Relaxed surfaces of Ru2SiB2 (I4/mmm)

Miller indices refer to the conventional cell with roughly a = 2.9 Å, c = 12.4 Å. A slab's termination, or an adsorbate's site, needn't be the most stable one. Unless it was free, the lattice is the bulk crystal's, which may come from another functional.

A (103) slab (8 B, 8 Ru and 4 Si atoms), relaxed in r2SCAN:
20
Lattice="2.893 0 0 -1.4465 7.5434 0 0 0 22.7022" pbc="T T F"
Ru 1.446 0.317 7.544
B 1.446 2.484 7.597
Si 1.446 5.892 7.752
B 0 1.693 8.238
Ru 0 3.888 8.209
B 1.446 0.824 9.601
Ru 0 6.22 9.835
Si 1.446 4.23 10.178
Ru 0 2.196 10.533
B 0 0.029 10.747
B 0 6.737 11.955
Ru 0 4.57 12.169
Si 1.446 2.536 12.524
Ru 0 0.546 12.868
B 1.446 5.942 13.101
Ru 0 2.878 14.493
B 0 5.072 14.464
Si 1.446 0.873 14.95
B 1.446 4.282 15.106
Ru 1.446 6.449 15.159

A (103) slab with H added as an adsorbate (16 B, 1 H, 16 Ru and 8 Si atoms), relaxed in r2SCAN with the first 22 atoms held:
41
Lattice="5.7859 0 0 -1.4465 7.5434 0 0 0 22.7022" pbc="T T F"
Ru 1.446 0.317 6.294
Ru 4.339 0.317 6.294
B 1.446 2.484 6.347
B 4.339 2.484 6.347
Si 1.446 5.892 6.502
Si 4.339 5.892 6.502
B 0 1.693 6.988
B 2.893 1.693 6.988
Ru 0 3.888 6.959
Ru 2.893 3.888 6.959
B 1.446 0.824 8.351
B 4.339 0.824 8.351
Ru 0 6.22 8.585
Ru 2.893 6.22 8.585
Si 1.446 4.23 8.928
Si 4.339 4.23 8.928
Ru 0 2.196 9.283
Ru 2.893 2.196 9.283
B 0 0.029 9.497
B 2.893 0.029 9.497
B 0 6.737 10.705
B 2.893 6.737 10.705
Ru 0.003 4.566 10.919
Ru 2.891 4.567 10.92
Si 1.447 2.532 11.289
Si 4.339 2.525 11.277
Ru 0.001 0.534 11.62
Ru 2.891 0.542 11.62
B 1.447 5.936 11.857
B 4.34 5.924 11.879
B 0.017 5.079 13.122
B 2.879 5.086 13.12
Ru -0.002 2.892 13.249
Ru 2.895 2.899 13.249
Si 1.476 0.88 13.717
Si 4.313 0.884 13.684
B 4.341 4.297 13.848
Ru 1.445 6.435 13.92
Ru 4.343 6.454 13.918
B 1.447 4.341 14.083
H 1.448 5.009 15.205

A (103) slab with H added as an adsorbate (16 B, 1 H, 16 Ru and 8 Si atoms), relaxed in r2SCAN with the first 22 atoms held:
41
Lattice="5.7859 0 0 -1.4465 7.5434 0 0 0 22.7022" pbc="T T F"
Ru 1.446 0.317 6.294
Ru 4.339 0.317 6.294
B 1.446 2.484 6.347
B 4.339 2.484 6.347
Si 1.446 5.892 6.502
Si 4.339 5.892 6.502
B 0 1.693 6.988
B 2.893 1.693 6.988
Ru 0 3.888 6.959
Ru 2.893 3.888 6.959
B 1.446 0.824 8.351
B 4.339 0.824 8.351
Ru 0 6.22 8.585
Ru 2.893 6.22 8.585
Si 1.446 4.23 8.928
Si 4.339 4.23 8.928
Ru 0 2.196 9.283
Ru 2.893 2.196 9.283
B 0 0.029 9.497
B 2.893 0.029 9.497
B 0 6.737 10.705
B 2.893 6.737 10.705
Ru 0 4.57 10.916
Ru 2.894 4.569 10.925
Si 1.456 2.537 11.276
Si 4.329 2.535 11.276
Ru -0.001 0.546 11.614
Ru 2.894 0.542 11.618
B 1.447 5.934 11.864
B 4.341 5.938 11.863
B -0.001 5.091 13.065
Ru -0.002 2.898 13.229
Ru 2.893 2.884 13.258
B 2.893 5.073 13.257
Si 1.442 0.892 13.678
Si 4.341 0.864 13.717
B 1.427 4.294 13.911
B 4.357 4.296 13.912
Ru 1.414 6.434 13.951
Ru 4.372 6.437 13.952
H -0.005 6.143 15.058

A (103) slab (16 B, 16 Ru and 8 Si atoms), relaxed in HSE06+D4 with the first 22 atoms held:
40
Lattice="5.7859 0 0 -1.4465 7.5434 0 0 0 22.7022" pbc="T T F"
Ru 1.446 0.317 6.294
Ru 4.339 0.317 6.294
B 1.446 2.484 6.347
B 4.339 2.484 6.347
Si 1.446 5.892 6.502
Si 4.339 5.892 6.502
B 0 1.693 6.988
B 2.893 1.693 6.988
Ru 0 3.888 6.959
Ru 2.893 3.888 6.959
B 1.446 0.824 8.351
B 4.339 0.824 8.351
Ru 0 6.22 8.585
Ru 2.893 6.22 8.585
Si 1.446 4.23 8.928
Si 4.339 4.23 8.928
Ru 0 2.196 9.283
Ru 2.893 2.196 9.283
B 0 0.029 9.497
B 2.893 0.029 9.497
B 0 6.737 10.705
B 2.893 6.737 10.705
Ru 0 4.579 10.892
Ru 2.893 4.579 10.892
Si 1.446 2.531 11.232
Si 4.339 2.531 11.232
Ru 0.001 0.539 11.578
Ru 2.894 0.539 11.578
B 1.446 5.942 11.798
B 4.339 5.942 11.798
Ru 0.001 2.871 13.166
Ru 2.894 2.871 13.166
B 0 5.078 13.156
B 2.893 5.078 13.156
Si 1.445 0.867 13.621
Si 4.338 0.867 13.621
B 1.447 4.27 13.714
B 4.34 4.27 13.714
Ru 1.445 6.452 13.829
Ru 4.338 6.452 13.829

A (103) slab with H added as an adsorbate (16 B, 1 H, 16 Ru and 8 Si atoms), relaxed in HSE06+D4 with the first 22 atoms held:
41
Lattice="5.7859 0 0 -1.4465 7.5434 0 0 0 22.7022" pbc="T T F"
Ru 1.446 0.317 6.294
Ru 4.339 0.317 6.294
B 1.446 2.484 6.347
B 4.339 2.484 6.347
Si 1.446 5.892 6.502
Si 4.339 5.892 6.502
B 0 1.693 6.988
B 2.893 1.693 6.988
Ru 0 3.888 6.959
Ru 2.893 3.888 6.959
B 1.446 0.824 8.351
B 4.339 0.824 8.351
Ru 0 6.22 8.585
Ru 2.893 6.22 8.585
Si 1.446 4.23 8.928
Si 4.339 4.23 8.928
Ru 0 2.196 9.283
Ru 2.893 2.196 9.283
B 0 0.029 9.497
B 2.893 0.029 9.497
B 0 6.737 10.705
B 2.893 6.737 10.705
Ru 0.003 4.57 10.889
Ru 2.891 4.572 10.889
Si 4.339 2.516 11.247
Si 1.447 2.526 11.26
Ru 0.001 0.529 11.58
Ru 2.892 0.536 11.579
B 1.447 5.937 11.807
B 4.34 5.925 11.832
B 0.02 5.081 13.068
B 2.877 5.087 13.067
Ru 0 2.89 13.176
Ru 2.895 2.897 13.175
Si 4.304 0.878 13.631
Si 1.485 0.871 13.657
B 4.341 4.291 13.721
Ru 1.445 6.424 13.845
Ru 4.342 6.456 13.843
B 1.447 4.334 13.995
H 1.448 4.999 15.124
